Relaxed structures: amorphous In5Sb5Te90

A learned potential made each cell by melting and quenching, and DFT then relaxed it at 0 K.

A cell of the glass, with its volume free (In5Sb5Te90), relaxed in r2SCAN+rVV10:
100
Lattice="15.3835 0 0 0 15.3835 0 0 0 15.3835" pbc="T T T"
Te 11.395 10.823 0.092
Te 8.246 5.215 0.308
Te 4.234 6.668 0.314
Te 4.086 9.466 0.36
Sb 0.166 10.912 0.402
Te 13.455 8.707 0.814
Te 9.078 1.568 1.189
Te 0.554 7.043 1.218
Te 4.066 12.634 1.357
Te 11.567 13.558 1.398
Te 5.115 0.744 1.537
Te 0.856 3.622 1.594
Te 9.678 7.221 1.808
Te 7.217 10.388 1.825
Te 0.033 0.962 1.959
Te 1.888 9.285 2.297
Te 7.368 14.535 2.387
Te 11.493 0.79 2.634
Te 12.588 4.274 2.696
Te 5.39 6.494 2.781
Te 15.053 12.808 2.885
Te 5.513 2.992 3.111
Te 9.568 10.294 3.308
In 2.385 13.333 3.496
Te 2.255 0.842 3.695
Te 10.217 5.355 3.721
Te 9.991 13.017 3.707
Te 5.692 9.525 4.034
Te 13.644 8.22 4.059
Te 2.84 6.682 4.274
Te 14.469 4.263 4.783
In 7.392 0.23 5.023
Te 9.525 2.105 5.278
Te 5.001 1.61 5.535
In 14.644 11.666 5.492
Te 12.346 10.085 5.692
Sb 14.031 1.59 5.804
Te 0.186 7.549 5.996
Te 5.686 11.591 5.954
Te 3.172 12.821 6.177
Te 1.51 10.1 6.265
Te 4.244 7.723 6.426
Te 1.325 0.835 6.455
Te 5.981 5.341 6.457
Te 8.352 13.577 6.743
Te 10.669 15.073 7.23
Te 8.018 3.279 7.322
Te 8.603 9.572 7.256
Te 11.47 4.458 7.389
Te 8.278 6.804 7.403
Te 2.075 4.298 7.491
Te 14.321 13.71 7.452
Te 12.603 6.812 8.036
Te 11.854 12.632 8.151
Te 4.872 15.166 8.425
Te 13.77 2.58 8.465
Te 1.69 6.725 8.785
Te 14.443 9.85 9.044
Te 0.561 1.055 9.585
Te 6.483 12.437 9.679
Te 10.122 3.668 9.774
Te 5.652 4.681 9.767
Te 2.606 2.98 9.876
Te 6.274 7.406 9.925
Te 8.433 10.393 9.902
Te 3.337 10.083 10.042
Te 14.731 5.998 10.146
Te 6.484 1.195 10.161
Te 12.052 9.997 10.383
Te 2.756 14.194 10.394
Te 12.156 0.11 10.695
Te 10.938 7.313 10.679
In 0.762 10.579 11.174
Sb 8.25 14.656 11.205
Te 12.006 4.6 11.626
Te 4.05 7.483 11.754
Sb 4.658 11.829 11.834
Te 0.334 13.242 11.961
Te 13.585 1.918 12.323
Te 11.234 13.372 12.274
Te 3.958 0.465 12.389
Te 0.752 4.575 12.425
Te 9.108 1.823 12.499
Te 5.19 4.828 12.564
Te 6.101 9.659 13.093
Te 7.933 6.449 13.188
Te 10.169 8.245 13.318
Sb 13.647 8.145 13.356
Te 1.008 8.947 13.499
Te 8.43 11.329 13.514
Te 7.33 13.934 13.861
Te 13.449 12.159 13.97
Te 14.169 5.466 14.245
Te 6.936 1.926 14.314
Te 2.045 0.485 14.454
In 10.196 15.094 14.467
Te 2.207 12.862 14.591
Te 2.466 3.47 14.71
Te 12.724 1.374 15.002
Te 10.692 3.602 15.244

A cell of the glass, with its volume free (In5Sb5Te90), relaxed in r2SCAN+rVV10:
100
Lattice="15.3672 0 0 0 15.3672 0 0 0 15.3672" pbc="T T T"
Te 5.532 10.364 0.129
Te 0.54 7.261 0.205
Te 5.177 13.132 0.8
Te 0.004 14.847 1.036
Te 1.734 9.802 1.092
Te 11.429 5.734 1.213
Te 7.941 0.551 1.447
Te 5.529 2.373 1.584
Te 10.067 3.236 1.822
Te 2.588 12.681 1.815
Te 13.112 0.95 1.881
Te 11.223 14.165 1.888
Te 0.706 2.592 1.97
Te 8.893 11.702 2.078
In 7.491 4.882 2.194
Te 3.159 4.449 2.279
Te 6.795 9.83 2.568
Te 9.403 7.188 2.715
Te 5.168 6.804 2.793
Te 12.86 9.454 3.214
Te 0.57 6.743 3.51
Te 13.56 4.814 3.639
Te 2.617 9.081 3.627
Te 3.128 15.279 3.625
Te 15.269 12.599 3.774
Te 6.988 0.28 4.238
In 10.586 10.757 4.166
Te 9.982 2.973 4.772
In 12.725 7.261 4.944
Te 13.342 0.897 4.988
Te 7.303 3.85 4.958
Te 11.529 13.331 4.972
Te 5.303 13.51 4.956
Te 3.454 2.311 5.19
Te 0.563 10.383 5.277
Te 14.946 3.212 5.523
Te 9.945 6.86 5.463
Te 5.939 6.558 5.622
Sb 1.299 14.349 5.67
In 9.036 14.295 5.668
Te 8.727 9.56 5.913
Te 1.332 5.847 6.061
Te 4.435 8.918 6.604
Te 2.749 12.001 6.643
Te 7.377 12.177 6.574
Te 14.373 7.629 7.246
Te 11.885 4.207 7.265
Te 12.549 9.994 7.569
Te 9.425 0.816 7.75
Te 3.22 1.131 7.682
Te 12.613 0.806 7.896
Te 13.425 13.572 8.097
Te 6.675 1.398 8.369
Te 4.424 5.054 8.39
Sb 2.831 7.481 8.433
Te 7.204 6.429 8.863
Te 4.826 12.698 9.03
Te 0.826 1.571 9.174
Te 0.734 10.789 9.201
Sb 9.41 13.075 9.225
Te 9.831 4.047 9.312
Te 13.313 5.612 9.306
Te 0.718 14.129 9.268
Te 10.053 7.139 9.534
Te 8.586 10.32 9.774
Te 12.009 9.803 10.285
Te 3.641 14.725 10.47
In 3.228 10.985 10.593
Te 4.336 8.362 10.822
Te 11.828 13.149 10.908
Te 11.537 0.587 11.003
Te 7.501 1.32 10.986
Te 4.033 4.424 11.123
Te 1.249 4.126 11.216
Te 7.381 4.95 11.227
Te 0.282 6.81 11.234
Te 11.825 3.861 11.264
Te 7.648 13.905 11.297
Te 14.664 9.878 11.41
Te 14.112 0.961 12.186
Te 9.735 6.94 12.322
Te 7.397 10.421 12.283
Te 15.107 13.804 12.337
Te 2.271 7.989 12.805
Sb 4.683 13.866 13.231
Te 11.985 8.361 13.348
Te 2.929 11.688 13.289
Te 9.451 11.881 13.511
Te 2.969 0.623 14.015
Te 9.003 0.892 14.007
Te 5.009 2.486 14.215
Te 9.83 3.54 14.16
Te 11.418 14.663 14.416
Te 13.023 3.836 14.475
Te 0.423 3.225 14.612
Te 7.293 5.39 14.678
Sb 2.647 5.44 14.936
Te 13.989 12.918 14.87
Te 5.138 7.212 15.068
Te 10.529 9.987 15.231

A cell of the glass, with its volume free (In5Sb5Te90), relaxed in r2SCAN+rVV10:
100
Lattice="15.2668 0 0 0 15.2668 0 0 0 15.2668" pbc="T T T"
Te 2.138 0.515 0.215
Te 12.217 4.463 0.437
Te 13.321 14.011 0.436
Te 0.445 6.049 0.541
Te 5.893 9.594 0.45
Te 15.037 11.652 0.864
Te 8.165 3.059 1.154
Sb 8.43 7.364 1.159
Te 9.714 11.606 1.159
Te 3.665 11.955 1.412
Te 6.225 5.617 1.621
Te 4.323 7.746 1.93
Te 0.49 2.335 2.064
Te 3.216 3.072 2.172
Te 12.393 2.178 2.377
Te 5.848 13.372 2.483
Te 10.131 5.622 2.656
Te 1.804 13.529 2.784
Te 0.9 8.939 3.144
Te 7.882 9.639 3.064
Te 12.048 7.821 3.229
Te 11.998 14.085 3.24
Te 8.158 0.124 3.406
Te 13.75 10.458 3.543
Te 3.05 5.373 3.819
Sb 10.643 11.672 3.935
Te 15.231 4.641 4.024
Te 3.981 14.926 4.012
Te 6.873 2.799 4.324
Te 12.541 3.762 4.654
Te 2.812 10.146 4.712
Te 8.165 12.966 4.842
Te 6.088 5.497 5.118
Te 14.168 13.197 5.071
Te 6.282 9.097 5.383
Te 14.495 0.723 5.889
Te 12.326 7.262 5.948
Te 8.616 6.856 5.972
Te 2.061 0.942 6.115
Te 11.098 0.587 6.229
In 1.307 3.672 6.387
Te 0.108 7.571 6.4
Te 3.026 7.811 6.42
Te 5.512 1.845 6.628
Te 10.265 9.247 6.839
Te 0.333 11.156 6.91
Te 11.544 13.139 7.07
Te 7.704 10.658 7.228
Te 9.844 4.688 7.282
Te 4.378 11.951 7.702
Sb 5.844 4.468 7.837
Te 7.611 14.876 7.867
Te 14.322 3.873 8.181
Te 3.1 5.011 8.199
Te 1.886 13.02 8.343
Te 13.365 10.86 8.643
In 3.751 9.437 8.808
Te 11.261 1.397 8.89
Te 14.221 15.104 8.9
Te 9.378 13.038 9.039
Sb 0.099 6.504 9.064
Te 8.468 1.98 9.208
Te 5.948 7.768 9.484
Te 12.813 7.495 9.604
Te 4.713 0.176 9.737
Te 0.647 1.775 9.916
Te 9.17 5.147 10.003
Te 1.544 9.136 10.519
Te 5.403 2.71 10.866
Te 9.087 9.185 10.865
In 11.828 5.351 11.073
Te 15.023 11.446 11.061
Te 11.127 11.038 11.183
Te 6.438 12.863 11.192
Te 2.36 15.075 11.318
Te 13.199 13.945 11.451
In 4.746 6.979 11.865
Te 7.734 1.425 12.027
Te 12.206 2.691 11.985
Te 2.3 5.595 11.991
Te 7.505 10.596 12.608
Te 9.727 14.416 12.879
Te 6.172 4.928 13.165
Te 8.847 5.772 13.211
Te 4.418 9.552 13.18
Te 2.607 2.262 13.298
Te 12.861 10.443 13.33
Te 15.027 14.835 13.458
Te 12.011 6.671 13.679
Te 1.259 12.183 13.684
Te 5.364 13.363 13.673
Te 14.886 7.684 13.832
Te 14.096 3.146 13.976
In 10.015 3.194 14.079
Te 1.96 9.404 14.61
Te 2.878 4.832 14.652
Te 6.441 1.425 14.919
Te 10.733 0.481 15.137
Sb 7.828 14.201 15.078
Te 10.938 9.412 15.186

A cell of the glass, with its volume free (In5Sb5Te90), relaxed in r2SCAN+rVV10:
100
Lattice="15.3193 0 0 0 15.3193 0 0 0 15.3193" pbc="T T T"
Te 4.171 3.306 0.1
Te 13.783 9.41 0.237
Te 9.38 13.739 0.261
Te 7.072 9.142 0.492
Te 4.963 12.959 0.525
In 9.806 8.54 0.741
Te 11.681 15.169 1.07
Te 7.63 1.021 1.238
Te 3.371 10.576 1.18
Te 4.252 6.675 1.731
Te 2.875 1.418 1.856
Te 10.705 3.773 2.029
Te 7.263 5.686 2.022
Te 1.652 7.844 2.042
Te 13.555 5.925 2.052
Te 0.079 3.877 2.22
Te 0.471 12.613 2.514
Te 14.11 1.385 2.725
Te 8.855 12.133 2.805
Sb 6.133 3.118 2.864
Te 6.311 13.277 2.891
Sb 9.946 1.392 3.37
Sb 5.948 8.27 3.421
Te 10.406 8.199 3.489
Te 12.381 11.072 3.599
Te 2.516 14.216 3.699
Te 4.075 10.476 3.883
Te 13.593 13.575 3.976
Te 3.739 4.655 4.169
In 8.993 5.71 4.388
Te 1.012 10.214 4.647
Te 5.012 0.649 4.71
Te 12.458 2.076 4.884
Te 8.362 10.05 4.92
Te 8.019 3.01 5.079
Te 14.415 6.86 5.573
Te 0.374 4.351 5.747
Te 4.863 6.675 5.71
Te 8.214 14.512 5.705
Te 13.686 10.151 5.857
Te 11.498 5.327 6.02
Te 3.601 2.536 6.188
Te 10.932 13.974 6.314
Te 1.434 8.075 6.506
Te 2.225 12.789 6.462
Te 6.512 11.766 6.615
Te 7.982 7.026 6.867
Te 15.256 0.911 7.009
Te 10.337 3.041 7.372
Te 10.669 11.394 7.378
Te 10.668 7.404 7.674
Te 4.928 9.662 7.749
Te 5.853 4.015 8.118
Te 2.299 15.158 8.071
Te 8.487 0.559 8.226
Te 1.525 4.833 8.234
Te 13.678 14.053 8.292
Te 12.96 2.926 8.743
Te 2.909 11.239 8.871
In 8.22 12.085 9.057
Te 6.063 1.511 9.222
Te 0.62 9.083 9.412
Te 7.784 5.384 9.672
Te 13.879 7.04 9.739
Te 12.297 11.809 9.748
Te 0.591 2.86 10.05
Te 8.348 9.346 10.048
In 11.927 0.359 10.157
Te 3.88 6.91 10.215
Te 6.02 13.518 10.219
Te 0.545 13.796 10.334
Te 11.841 4.363 10.88
Te 10.223 13.359 11.044
Te 9.976 2.324 11.245
Te 12.014 8.357 11.339
In 6.11 8.138 11.425
Te 3.778 4.698 11.943
Te 3.455 1.123 11.968
Te 6.925 4.273 12.11
Te 0.718 10.101 12.118
Te 0.886 4.428 12.31
Te 13.924 12.896 12.347
Te 2.92 13.739 12.327
Te 7.56 14.332 12.327
Te 9.453 10.085 12.527
Te 5.095 10.602 12.472
Te 13.531 0.373 12.615
Sb 14.072 7.771 13.233
Te 2.71 8.836 13.581
Te 6.976 6.648 13.716
Te 5.455 1.297 13.916
Te 11.107 1.356 13.906
Sb 7.307 11.527 14.006
Te 10.079 6.232 14.268
Te 12.868 5.398 14.671
Te 1.343 13.595 14.77
Te 1.231 6.666 14.862
Te 0.88 0.889 15.248
Te 8.908 3.222 15.223
Te 11.371 10.786 15.24

A cell of the glass, with its volume free (In5Sb5Te90), relaxed in r2SCAN+rVV10:
100
Lattice="15.3901 0 0 0 15.3901 0 0 0 15.3901" pbc="T T T"
Te 4.818 14.464 0.076
Sb 7.129 11.214 0.179
Te 3 4.007 0.419
Te 13.763 7.651 0.402
Te 14.445 10.76 0.35
Te 9.722 6.235 0.469
Te 9.227 3.372 0.61
Sb 5.928 3.862 0.635
Te 8.843 0.226 0.839
Te 2.695 6.806 0.894
Te 10.183 10.785 0.928
Te 6.257 8.72 1.343
Te 5.994 1.258 1.837
Te 0.17 6.301 2.094
Te 2.36 10.071 2.229
Te 14.421 2.063 2.303
Te 3.234 13.651 2.501
Te 12.821 4.438 2.641
In 8.696 8.981 2.641
Te 15.301 14.2 2.599
Te 13.458 10.688 2.936
Te 10.063 6.625 3.198
Te 6.228 12.409 3.247
Te 12.556 13.729 3.231
Te 11.322 0.967 3.427
Te 5.432 5.324 3.37
Te 3.563 0.815 3.631
Te 2.73 4.171 4.056
Te 8.813 11.418 4.082
In 4.361 10.402 4.21
Te 0.557 10.667 4.38
Te 8.908 0.021 4.67
Te 0.12 2.561 5.008
Te 6.17 3.4 5.319
Te 12.962 4.586 5.386
Te 1.464 0.148 5.469
Te 1.394 7.712 5.532
Te 5.635 8.251 5.461
Te 6.012 14.319 5.754
Te 8.734 3.854 6.071
Te 12.251 8.484 6.083
Te 11.975 2.009 6.183
Te 2.898 11.891 6.205
Te 2.857 5.454 6.57
Te 8.407 10.17 6.89
Te 11.343 11.102 6.852
Te 10.104 14.322 6.917
Te 14.238 11.761 6.998
Te 13.883 14.501 7.124
Te 8.414 6.255 7.638
In 7.61 12.842 7.576
Te 5.505 0.994 7.68
Te 0.391 4.012 7.816
Te 0.711 8.686 7.979
Te 4.77 8.638 8.068
Te 13.581 7.457 8.235
Te 4.571 11.413 8.414
Te 11.232 4.94 8.671
Te 1.768 1.516 8.772
Te 13.195 2.874 8.788
Te 7.842 8.979 9.525
Te 3.642 14.541 9.531
Te 12.426 14.658 9.47
Te 4.886 4.161 9.731
In 7.619 4.649 9.804
Te 8.96 2.168 9.998
Te 11.369 11.421 9.99
Sb 6.498 0.678 10.338
Te 7.891 13.545 10.315
Te 10.514 8.807 10.37
Te 14.953 13.886 10.797
Te 0.058 4.624 10.894
Te 1.966 10.613 10.996
Sb 15.384 1.382 11.073
Te 2.315 6.889 11.339
Te 11.572 5.289 11.427
Te 2.391 13.271 11.819
Te 13.915 8.314 11.906
Te 8.777 5.806 12.237
Te 4.267 8.831 12.154
Te 5.734 12.328 12.233
Te 14.692 10.94 12.35
Te 2.413 1.144 12.505
Sb 4.199 4.55 12.457
Te 11.018 1.092 12.791
Te 7.789 10.407 12.892
Te 11.758 11.85 12.889
In 8.818 2.968 13.083
Te 5.999 2.384 13.373
Te 5.889 6.615 13.363
Te 0.637 7.531 13.605
Te 15.118 4.508 13.731
Te 10.682 9.466 13.794
Te 14.066 1.82 14.043
Te 7.457 14.281 14.037
Te 12.432 5.313 14.722
Te 4.286 11.67 14.72
Te 1.194 1.021 15.041
Te 11.39 15.069 15.163
Te 0.023 13.548 15.266

A cell of the glass, with its volume free (In5Sb5Te90), relaxed in r2SCAN+rVV10:
100
Lattice="15.2838 0 0 0 15.2838 0 0 0 15.2838" pbc="T T T"
Te 11.967 5.64 0.081
Te 1.3 9.769 0.233
Te 4.962 14.903 0.457
Te 0.194 0.332 0.846
Sb 11.647 12.922 0.81
Te 2.335 4.988 1.144
Te 3.292 2.118 1.198
Te 13.93 9.453 1.2
Te 10.064 3.811 1.26
Te 6.274 6.464 1.486
Te 10.541 8.536 1.836
Te 6.914 10.728 1.755
Te 7.42 2.305 1.942
Te 9.932 14.54 2.439
Te 13.748 11.975 2.52
Te 14.226 3.032 2.6
Te 2.898 9.896 2.59
In 11.756 1.487 2.782
Te 4.67 13.099 3.054
Te 9.435 10.695 3.263
Te 1.805 6.234 3.515
In 5.934 8.596 3.506
Te 4.409 2.314 3.724
Te 2.12 14.057 3.725
Te 13.409 6.004 3.756
Te 10.402 5.294 3.933
Te 7.469 4.745 4.216
Te 13.716 14.825 4.26
Te 0.817 9.562 4.489
Te 6.25 14.866 4.64
Te 2.04 1.592 5.095
Te 4.354 6.564 5.08
Te 12.796 8.457 5.096
Te 10.997 2.891 5.332
Te 8.158 8.744 5.323
In 1.857 11.956 5.614
Te 8.092 13.035 5.644
Te 11.838 13.416 5.73
In 13.987 4.054 5.873
Te 4.459 10.859 5.992
Te 1.69 4.298 6.134
Te 7.906 2.336 6.228
Te 7.064 6.387 6.502
Te 11.125 7.18 6.915
Te 14.453 1.33 6.951
In 3.399 8.472 7.039
Te 13.485 11.515 7.198
Te 5.269 2.219 7.406
Te 0.424 13.136 7.737
Te 11.601 0.561 7.828
Te 0.852 7.551 7.979
Te 7.003 11.869 7.954
Te 12.88 5.404 8.164
Te 8.468 0.395 8.273
Te 10.696 10.075 8.492
Te 2.417 2.955 8.841
Te 4.162 14.132 9.019
Te 14.863 2.77 9.41
Te 4.833 7.635 9.368
Te 14.993 9.662 9.435
Sb 2.987 11.51 9.374
Te 6.153 3.778 9.482
Te 8.436 8.652 9.511
Te 9.302 12.31 9.512
Te 9.216 6.047 9.65
Te 11.779 2.52 9.876
Sb 2.496 6.172 10.302
Te 8.09 2.045 10.521
Te 2.83 0.608 10.741
Te 13.06 7.367 10.684
Te 5.363 10.544 10.735
Te 12.978 12.017 10.921
Te 14.356 14.412 11.107
Te 6.017 13.206 11.523
Te 1.544 11.949 11.731
Te 10.881 5.853 11.883
Te 15.132 5.04 12.033
Te 12.341 0.802 12.053
Te 2.362 8.372 12.093
Te 4.039 4.656 12.624
Te 6.649 7.193 12.6
Te 9.679 13.965 12.972
Te 1.805 3.116 13.051
Te 12.287 8.756 13.112
Te 9.691 10.149 13.151
Te 8.013 4.582 13.257
Te 3.131 13.656 13.289
Te 5.938 1.173 13.434
Te 13.709 11.114 13.517
Te 7.563 12.257 13.768
Te 0.608 7.11 13.887
Te 9.992 2.42 13.971
Te 4.692 7.507 14.569
Te 8.81 8.177 14.905
Sb 8.328 0.312 14.991
Sb 5.952 3.567 15.045
Te 4.65 10.325 15.062
Te 1.079 13.128 15.24
Te 12.846 0.128 15.253
Te 14.144 4.014 15.258
